Relaxed structures from a DFT study of F on O's site in a stack of amorphous HfO2 between TiN(111) electrodes with 5.2 more O per nm²

They can include metastable forms and reference structures, such as a clean host or a free molecule. Learned potentials proposed many of the starting structures, and made any amorphous part.

A periodic cell (FHf53N45O117Ti60), relaxed in r2SCAN:
276
Lattice="10.79 0 0 0.415 10.782 0 -0.3295 0.1799 26.0816" pbc="T T T"
Ti 8.007 1.75 0.019
Ti 6.677 6.763 0.023
Ti 4.707 8.935 0.034
Ti 7.579 9.719 0.009
Ti 5.879 3.918 0.051
N 8.43 0.076 1.107
N 0.514 0.783 1.086
N 3.393 1.493 1.075
N 6.309 2.209 1.092
N 9.226 2.959 1.114
N 1.331 3.68 1.053
N 4.207 4.405 1.065
N 7.164 5.092 1.103
N 10.061 5.838 1.1
N 2.183 6.557 1.062
N 5.069 7.27 1.144
N 7.968 7.987 1.089
N 10.881 8.693 1.057
N 3 9.452 1.06
N 5.927 10.156 1.122
Ti 2.582 4.875 2.247
Ti 0.51 7.035 2.244
Ti 6.732 0.56 2.3
Ti 9.646 1.258 2.261
Ti 1.75 1.983 2.256
Ti 4.656 2.701 2.273
Ti 7.549 3.422 2.29
Ti 10.468 4.165 2.27
Ti 5.467 5.591 2.29
Ti 8.392 6.298 2.28
Ti 3.42 7.738 2.268
Ti 6.332 8.458 2.307
Ti 9.236 9.18 2.285
Ti 1.347 9.905 2.274
Ti 4.241 10.626 2.274
N 2.174 0.313 3.539
N 7.975 1.74 3.541
N 0.095 2.463 3.518
N 2.999 3.172 3.517
N 5.901 3.894 3.542
N 8.807 4.624 3.537
N 0.922 5.343 3.518
N 3.824 6.063 3.538
N 9.636 7.502 3.529
N 1.757 8.23 3.522
N 10.474 10.369 3.538
N 5.067 1.022 3.56
N 6.737 6.772 3.551
N 4.654 8.953 3.551
N 7.568 9.648 3.55
Ti 2.165 6.55 4.746
Ti 8.392 0.067 4.797
Ti 0.508 0.788 4.786
Ti 3.412 1.489 4.816
Ti 6.304 2.216 4.821
Ti 9.21 2.931 4.77
Ti 1.353 3.621 4.778
Ti 4.247 4.371 4.772
Ti 7.164 5.093 4.805
Ti 10.046 5.835 4.777
Ti 5.074 7.271 4.812
Ti 7.965 7.966 4.815
Ti 10.882 8.689 4.807
Ti 3.01 9.414 4.832
Ti 5.909 10.134 4.822
N 2.58 4.823 5.911
N 0.505 7.028 5.921
N 6.748 0.533 6.01
N 9.614 1.278 5.964
N 1.765 1.991 5.973
N 4.66 2.69 6.021
N 7.545 3.414 5.964
N 10.46 4.137 5.955
N 5.484 5.583 5.966
N 8.389 6.279 6.017
N 3.419 7.757 5.99
N 6.348 8.437 6.006
N 9.238 9.155 5.997
N 1.326 9.866 6.02
N 4.232 10.606 6.08
Ti 0.953 5.365 6.998
Ti 3.777 6.026 7.012
Ti 2.066 0.375 7.128
Ti 7.932 1.816 7.086
Ti 0.107 2.417 7.088
Ti 3.015 3.189 7.137
Ti 5.87 3.913 7.12
Ti 8.788 4.55 7.112
Ti 9.667 7.461 7.084
Ti 1.744 8.12 7.101
Ti 4.748 8.893 7.149
Ti 7.569 9.622 7.085
Ti 10.468 10.405 7.101
Ti 5.125 0.995 7.181
Ti 6.708 6.752 7.174
O 1.323 3.653 8.218
O 10.952 8.644 8.329
O 3.369 1.421 8.409
O 6.383 2.397 8.444
O 9.202 2.902 8.366
O 4.227 4.459 8.365
O 10.089 5.7 8.398
O 4.963 7.176 8.406
F 2.998 9.416 8.368
O 6.091 10.007 8.421
O 0.276 0.826 8.468
O 2.194 6.244 8.568
O 7.959 7.891 8.592
O 7.344 5.087 8.726
O 8.928 10.499 9.34
Hf 0.898 4.878 9.757
Hf 3.939 6.117 9.77
Hf 9.65 1.627 9.902
Hf 8.798 6.398 9.863
Hf 6.704 3.572 10.141
Hf 10.48 9.322 10.107
Hf 7.192 9.381 10.127
Hf 3.572 1.016 10.322
O 0.014 3.233 10.618
O 10.707 6.365 10.732
O 7.848 2.055 10.893
O 5.118 2.311 10.853
O 5.225 4.957 10.902
O 5.6 10.562 10.859
O 8.939 8.233 10.967
O 10.595 0.254 11.119
O 6.102 7.898 11.077
O 3.344 7.374 11.185
O 2.627 2.446 11.318
O 2.314 5.007 11.266
O 8.015 5.215 11.348
O 3.064 10.393 11.416
O 0.936 8.638 11.455
Hf 4.516 8.948 12.017
O 7.892 10.232 11.977
Hf 6.321 1.15 12.228
Hf 4.138 3.538 12.306
Hf 1.44 6.829 12.309
Hf 1.004 3.164 12.464
Hf 6.224 5.984 12.515
Hf 1.386 10.19 12.773
O 0.238 5.03 12.914
O 9.875 2.702 13.07
Hf 9 4.619 13.21
O 2.733 8.649 13.181
Hf 8.911 8.917 13.184
O 1.351 1.3 13.323
O 5.398 10.344 13.344
O 7.661 7.29 13.412
O 10.659 7.758 13.545
O 4.858 2.133 13.612
O 4.829 4.956 13.56
O 5.068 7.598 13.635
O 10.178 10.515 13.704
O 2.512 3.479 13.932
O 7.115 1.326 14.174
O 2.1 6.434 14.265
Hf 9.216 1.506 14.604
Hf 6.244 3.623 14.585
O 8.36 3.486 14.79
O 9.325 5.761 14.884
O 7.799 9.445 14.88
Hf 3.37 8.151 15.027
Hf 5.483 0.269 15.112
Hf 6.568 7.64 15.136
O 2.187 10.092 15.098
Hf 2.144 1.505 15.214
Hf 0.146 6.835 15.417
Hf 2.915 4.805 15.577
O 6.675 5.683 15.567
O 5.172 9.118 15.729
O 0.114 1.425 15.76
O 4.689 3.914 15.902
O 4.073 6.581 16.042
O 3.916 0.994 16.065
O 10.218 8.692 16.092
O 1.04 5.231 16.351
O 1.792 7.709 16.442
Hf 8.489 4.788 16.513
O 8.501 1.126 16.582
O 2.226 2.953 16.567
O 6.964 3.368 16.788
Hf 1.206 9.608 16.874
Hf 8.673 9.845 16.871
O 7.253 8.217 17.05
O 6.73 10.835 17.168
O 9.874 3.525 17.319
O 9.795 6.245 17.43
Hf 5.41 4.869 17.609
O 3.423 9.08 17.611
O 1.672 0.554 17.66
O 3.274 5.034 17.77
Hf 10.564 1.679 17.866
Hf 5.445 9.256 17.916
O 10.444 10.476 17.872
O 7.336 5.532 17.988
Hf 3.013 7.047 18.13
Hf 7.156 1.907 18.204
Hf 3.188 1.994 18.233
O 5.158 2.834 18.34
Hf 0.484 4.771 18.294
O 5.087 7.088 18.326
Hf 8.29 7.185 18.622
O 1.207 8.782 18.834
O 8.627 9.266 18.855
O 1.08 2.857 19.029
O 4.586 10.893 18.974
O 9.041 1.726 19.253
O 1.55 6.129 19.374
Hf 2.693 10.15 19.497
O 7.269 3.446 19.729
O 5.158 5.075 19.835
O 6.009 8.887 19.848
O 6.318 1.117 19.891
O 9.893 4.716 19.869
Hf 10.358 9.527 19.911
O 3.41 2.8 20.105
O 3.402 7.924 20.091
O 0.573 0.304 20.152
O 7.524 6.694 20.351
Hf 5.377 3.097 20.457
Hf 5.369 6.931 20.559
Hf 8.925 3.153 20.8
Hf 1.796 1.895 20.934
Hf 5.612 10.62 20.936
Hf 9.519 6.383 21.143
Hf 1.951 6.867 21.239
O 0.119 7.92 21.153
O 3.318 10.805 21.468
O -0.064 2.63 21.851
O 4.964 1.604 21.998
O 3.682 6.119 21.98
O 10.091 10.241 22.001
O 8.566 4.744 22.154
O 0.642 5.572 22.166
O 7.317 10.236 22.202
O 7.778 2.127 22.333
O 5.627 4.075 22.422
O 5.105 9.044 22.362
O 2.511 3.358 22.454
O 6.263 6.8 22.471
O 8.908 7.669 22.629
O 1.905 8.473 22.557
Hf 8.454 0.447 23.187
Hf 7.087 8.495 23.18
Hf 10.728 8.619 23.234
Hf 0.689 3.836 23.303
Hf 3.784 4.681 23.347
Hf 3.44 9.498 23.286
Hf 7.136 5.256 23.396
Hf 5.964 2.272 23.53
O 8.88 9.461 24.493
O 2.21 5.016 24.642
O 0.932 9.961 24.635
O 6.571 0.714 24.68
O 1.313 2.316 24.741
O 4.367 2.954 24.685
O 7.164 3.623 24.734
O 5.163 5.628 24.712
O 9.291 1.414 24.787
O 10.145 4.322 24.785
O 7.945 6.485 24.794
O 0.147 7.277 24.766
O 3.233 8.045 24.787
O 3.904 10.785 24.762
O 6.076 8.65 24.895
Ti 1.786 0.553 25.954
Ti 4.706 1.195 26.04
Ti 10.533 2.62 26.035
Ti 2.651 3.319 26.027
Ti 0.574 5.587 26.009
Ti 3.525 6.336 26.019
Ti 9.285 7.632 26.038
Ti 1.453 8.417 26.024
Ti 10.198 10.56 26.029
Ti 8.548 4.803 26.062

A periodic cell (Hf53N45O118Ti60), relaxed in r2SCAN:
276
Lattice="10.79 0 0 0.415 10.782 0 -0.3295 0.1799 26.0816" pbc="T T T"
Ti 8.072 1.801 0.026
Ti 6.751 6.806 0.042
Ti 4.771 8.978 0.034
Ti 7.644 9.739 0.025
Ti 5.937 3.953 0.058
N 8.494 0.118 1.107
N 0.576 0.823 1.098
N 3.455 1.531 1.097
N 6.372 2.248 1.102
N 9.287 2.999 1.13
N 1.392 3.717 1.064
N 4.269 4.444 1.072
N 7.227 5.129 1.119
N 10.117 5.871 1.107
N 2.244 6.599 1.075
N 8.028 8.027 1.109
N 10.944 8.732 1.067
N 3.065 9.49 1.068
N 5.994 10.193 1.135
N 5.127 7.307 1.15
Ti 6.798 0.599 2.313
Ti 9.713 1.3 2.277
Ti 1.817 2.019 2.278
Ti 4.721 2.743 2.288
Ti 7.62 3.46 2.309
Ti 10.531 4.198 2.282
Ti 2.65 4.921 2.257
Ti 5.536 5.628 2.296
Ti 8.46 6.35 2.304
Ti 0.58 7.072 2.257
Ti 3.48 7.776 2.291
Ti 6.387 8.499 2.328
Ti 9.297 9.219 2.301
Ti 1.418 9.949 2.288
Ti 4.314 10.666 2.296
N 2.249 0.355 3.544
N 0.168 2.504 3.538
N 3.065 3.223 3.525
N 0.988 5.395 3.528
N 3.895 6.118 3.544
N 9.711 7.543 3.541
N 1.83 8.279 3.538
N 10.544 10.411 3.546
N 5.145 1.062 3.57
N 8.051 1.784 3.557
N 5.974 3.937 3.555
N 8.881 4.661 3.553
N 6.808 6.825 3.568
N 4.73 8.997 3.572
N 7.633 9.687 3.579
Ti 8.46 0.118 4.823
Ti 0.586 0.804 4.795
Ti 3.489 1.534 4.831
Ti 6.39 2.245 4.826
Ti 9.301 2.977 4.8
Ti 1.421 3.73 4.759
Ti 4.31 4.43 4.763
Ti 7.243 5.161 4.816
Ti 10.101 5.856 4.799
Ti 2.235 6.592 4.791
Ti 5.168 7.336 4.835
Ti 8.075 8.006 4.837
Ti 10.942 8.727 4.781
Ti 3.091 9.47 4.83
Ti 5.981 10.176 4.874
N 2.649 4.876 5.909
N 6.818 0.581 6.018
N 9.695 1.305 5.985
N 1.835 2.034 5.983
N 4.74 2.735 5.998
N 7.653 3.469 6.003
N 10.545 4.174 5.995
N 5.596 5.636 5.961
N 8.469 6.319 6.006
N 0.606 7.105 6.004
N 3.511 7.796 6.016
N 9.309 9.21 6.001
N 1.42 9.948 5.984
N 6.375 8.494 6.105
N 4.337 10.658 6.099
Ti 1.031 5.377 7.027
Ti 3.913 6.013 6.982
Ti 0.181 2.439 7.088
Ti 3.118 3.286 7.128
Ti 5.959 3.958 7.123
Ti 9.715 7.509 7.057
Ti 1.907 8.366 7.134
Ti 10.525 10.435 7.115
Ti 2.269 0.408 7.236
Ti 5.222 1.084 7.195
Ti 8.02 1.79 7.15
Ti 8.86 4.666 7.192
Ti 6.852 6.747 7.203
Ti 7.67 9.712 7.157
Ti 4.594 8.976 7.356
O 1.385 3.621 8.207
O 3.549 1.7 8.309
O 4.343 4.532 8.293
O 5.192 7.164 8.294
O 6.452 2.405 8.368
O 9.309 2.92 8.36
O 10.951 8.717 8.427
O 8.551 0.212 8.517
O 0.463 0.824 8.454
O 7.2 4.994 8.466
O 10.234 5.888 8.47
O 6.134 10.043 8.469
O 8.176 8.097 8.595
O 2.226 6.008 8.71
O 3.081 8.414 8.922
Hf 1.652 9.815 9.551
Hf 3.959 6.444 9.715
Hf 0.891 4.712 9.816
Hf 9.562 1.515 9.877
Hf 10.008 7.567 9.903
Hf 6.715 3.705 10.119
Hf 3.553 0.967 10.178
Hf 7.023 9.19 10.191
O 0 3.089 10.623
O 5.112 2.372 10.713
O 7.804 2.026 10.834
O 5.134 5.031 10.806
O 10.623 0.161 10.942
O 5.74 7.88 10.949
O 5.47 10.543 10.913
O 10.748 6.09 10.975
O 0.764 8.452 11.062
O 8.641 8.155 11.17
O 2.869 10.25 11.2
O 2.596 2.27 11.318
O 2.203 4.762 11.427
O 7.888 5.032 11.378
O 3.23 7.175 11.414
O 7.725 10.225 11.913
Hf 6.259 1.221 12.121
Hf 4.06 3.562 12.13
Hf 4.323 8.953 12.069
Hf 1.412 6.735 12.341
Hf 0.966 3.024 12.495
Hf 6.226 5.827 12.46
Hf 1.012 10.081 12.641
O 9.791 2.578 13.015
Hf 8.955 4.522 13.118
O 0.205 4.874 13.108
Hf 8.724 8.862 13.138
O 2.465 8.688 13.15
O 1.252 1.074 13.295
O 4.832 2.162 13.445
O 7.443 7.272 13.423
O 5.094 10.302 13.408
O 4.735 4.903 13.505
O 10.609 7.844 13.452
O 9.989 10.489 13.605
O 4.868 7.626 13.663
O 2.422 3.299 13.984
O 7.016 1.296 14.122
O 2.023 6.417 14.291
Hf 6.155 3.561 14.525
Hf 9.106 1.478 14.593
O 8.312 3.44 14.759
O 9.2 5.786 14.827
O 7.622 9.431 14.873
Hf 3.252 8.139 14.995
Hf 5.422 0.178 15.087
Hf 2.085 1.402 15.187
Hf 6.382 7.563 15.154
O 2.219 10.014 15.253
Hf 10.847 6.788 15.37
Hf 2.829 4.72 15.551
O 6.554 5.611 15.597
O 0.035 1.328 15.727
O 5.07 9.081 15.793
O 4.609 3.861 15.868
O 3.892 0.998 16.04
O 3.999 6.567 16.045
O 10.142 8.67 16.053
O 0.95 5.179 16.307
Hf 8.425 4.757 16.456
O 1.696 7.644 16.484
O 8.413 1.081 16.564
O 2.118 2.872 16.565
O 6.905 3.324 16.759
Hf 1.132 9.546 16.907
Hf 8.59 9.794 16.86
O 7.19 8.159 17.044
O 6.667 10.791 17.2
O 9.812 3.495 17.293
O 9.743 6.213 17.392
Hf 5.364 4.826 17.544
O 1.606 0.512 17.692
O 3.202 4.966 17.734
O 3.354 9.04 17.688
Hf 10.516 1.651 17.828
Hf 5.38 9.226 17.939
O 10.363 10.453 17.876
O 7.296 5.472 17.974
Hf 2.979 6.994 18.106
Hf 7.098 1.873 18.181
Hf 3.13 1.97 18.213
O 5.11 2.804 18.325
Hf 0.439 4.739 18.256
O 5.054 7.054 18.321
Hf 8.247 7.123 18.591
O 8.575 9.204 18.849
O 1.13 8.774 18.885
O 1.015 2.835 19.024
O 4.531 10.875 18.994
O 8.996 1.71 19.236
O 1.502 6.1 19.355
Hf 2.635 10.136 19.509
O 7.225 3.426 19.732
O 5.102 5.046 19.809
O 6.272 1.107 19.895
O 9.849 4.714 19.852
O 5.943 8.867 19.895
Hf 10.3 9.542 19.911
O 3.361 2.78 20.09
O 3.367 7.881 20.092
O 0.515 0.301 20.17
O 7.493 6.659 20.343
Hf 5.329 3.088 20.436
Hf 5.325 6.889 20.538
Hf 8.89 3.144 20.768
Hf 1.746 1.892 20.918
Hf 5.562 10.622 20.943
Hf 9.479 6.368 21.14
Hf 1.918 6.861 21.215
O 0.07 7.914 21.152
O 3.264 10.823 21.482
O -0.095 2.635 21.863
O 4.939 1.618 22.013
O 3.651 6.099 21.966
O 10.078 10.242 22.025
O 8.543 4.74 22.158
O 0.608 5.566 22.166
O 7.309 10.265 22.211
O 7.777 2.128 22.341
O 5.632 4.087 22.423
O 5.06 9.119 22.438
O 2.504 3.377 22.46
O 6.221 6.827 22.466
O 8.872 7.676 22.633
O 1.889 8.447 22.554
Hf 8.46 0.464 23.213
Hf 7.046 8.522 23.153
Hf 10.713 8.617 23.221
Hf 0.681 3.84 23.283
Hf 3.788 4.686 23.343
Hf 3.364 9.563 23.307
Hf 7.128 5.292 23.398
Hf 5.978 2.286 23.511
O 8.946 9.48 24.524
O 1.017 9.986 24.618
O 6.626 0.757 24.698
O 4.405 2.981 24.703
O 7.195 3.651 24.733
O 2.257 5.051 24.665
O 5.193 5.649 24.722
O 9.347 1.446 24.79
O 1.364 2.35 24.762
O 10.199 4.355 24.811
O 7.985 6.489 24.81
O 0.187 7.306 24.777
O 3.273 8.086 24.801
O 3.954 10.825 24.782
O 6.142 8.682 24.916
Ti 1.851 0.598 25.967
Ti -0.202 2.656 26.048
Ti 2.705 3.353 26.039
Ti 0.635 5.63 26.016
Ti 3.574 6.379 26.03
Ti 9.336 7.672 26.037
Ti 1.514 8.454 26.023
Ti 10.266 10.594 26.031
Ti 4.757 1.227 26.056
Ti 8.59 4.838 26.07
